Relaxed crystal structures

AlVO4 (I41md), relaxed in r2SCAN:
{"group": "I4_1md", "cell": {"a": 6.293, "c": 5.619}, "sites": [["Al", "4a", 0, 0, 0], ["V", "4a", 0, 0, 0.5114], ["O", "8b", 0, 0.3026, -0.011], ["O", "8b", 0, 0.3061, 0.5005]]}

VMnP4 (Cm), relaxed in r2SCAN:
{"group": "Cm", "cell": {"a": 8.179, "b": 3.153, "c": 7.047, "beta": 119.44}, "sites": [["V", "2a", 0.842, 0, 0.3], ["Mn", "2a", 0.1573, 0, 0.7032], ["P", "2a", 0.5979, 0, 0.4029], ["P", "2a", 0.3989, 0, 0.5937], ["P", "2a", 0.1404, 0, 0.0248], ["P", "2a", 0.8464, 0, 0.9596]]}

TiV2O3 (P4/mmm), relaxed in r2SCAN:
{"group": "P4/mmm", "cell": {"a": 3.977, "c": 3.939}, "sites": [["Ti", "1c", 0.5, 0.5, 0], ["V", "2e", 0, 0.5, 0.5], ["O", "2f", 0, 0.5, 0], ["O", "1b", 0, 0, 0.5]]}

AlVO4 (P2/c), no spin, relaxed in r2SCAN:
{"group": "P2/c", "cell": {"a": 4.346, "b": 5.354, "c": 4.693, "beta": 90.03}, "sites": [["Al", "2f", 0.5, 0.6626, 0.25], ["V", "2e", 0, 0.1771, 0.25], ["O", "4g", 0.2278, 0.8807, 0.4264], ["O", "4g", 0.2675, 0.3796, 0.4119]]}

TiVO3N (C2/m), relaxed in r2SCAN:
{"group": "C2/m", "cell": {"a": 12.264, "b": 3.666, "c": 6.636, "beta": 109.23}, "sites": [["Ti", "4i", 0.2093, 0, 0.2905], ["V", "4i", 0.093, 0, 0.7239], ["O", "4i", 0.1305, 0, 0.9995], ["O", "4i", 0.2649, 0, 0.6403], ["O", "4i", 0.0524, 0, 0.3606], ["N", "4i", 0.3654, 0, 0.2934]]}

TiVO3N (P-1), no spin, relaxed in r2SCAN:
{"group": "P-1", "cell": {"a": 6.239, "b": 3.867, "c": 6.388, "alpha": 90.29, "beta": 105.71, "gamma": 72.34}, "sites": [["Ti", "2i", 0.3933, 0.7954, 0.2786], ["V", "2i", 0.2064, 0.966, 0.6996], ["O", "2i", 0.2748, 0.8555, 0.9947], ["O", "2i", 0.5233, 0.7444, 0.6571], ["O", "2i", 0.1185, 0.9283, 0.3711], ["N", "2i", 0.7469, 0.641, 0.2976]]}

VCr2P3 (P63/mmc), relaxed in r2SCAN:
{"group": "P6_3/mmc", "cell": {"a": 3.379, "c": 17.299}, "sites": [["V", "2a", 0, 0, 0], ["Cr", "4e", 0, 0, 0.1681], ["P", "4f", "1/3", "2/3", 0.0857], ["P", "2d", "1/3", "2/3", 0.75]]}

AlVO4 (P-1), no spin, relaxed in r2SCAN:
{"group": "P-1", "cell": {"a": 4.374, "b": 5.376, "c": 4.726, "alpha": 88.85, "beta": 90.72, "gamma": 86.28}, "sites": [["Al", "2i", 0.4938, 0.6552, 0.2388], ["V", "2i", 0.0452, 0.1749, 0.2512], ["O", "2i", 0.2229, 0.8812, 0.414], ["O", "2i", 0.7625, 0.8712, 0.0624], ["O", "2i", 0.2702, 0.3813, 0.4179], ["O", "2i", 0.7327, 0.3757, 0.0944]]}

GaVO4 (C2/m), relaxed in r2SCAN:
{"group": "C2/m", "cell": {"a": 12.027, "b": 3.616, "c": 6.549, "beta": 107.58}, "sites": [["Ga", "4i", 0.1992, 0, 0.3076], ["V", "4i", 0.0996, 0, 0.735], ["O", "4i", 0.1365, 0, -0.0021], ["O", "4i", 0.2557, 0, 0.6515], ["O", "4i", 0.0488, 0, 0.349], ["O", "4i", 0.3712, 0, 0.3044]]}

AlVO4 (Cmcm), no spin, relaxed in r2SCAN:
{"group": "Cmcm", "cell": {"a": 5.497, "b": 8.065, "c": 5.821}, "sites": [["Al", "4a", 0, 0, 0], ["V", "4c", 0, 0.3578, 0.25], ["O", "8f", 0, 0.2335, 0.0257], ["O", "8g", 0.2714, 0.4808, 0.25]]}
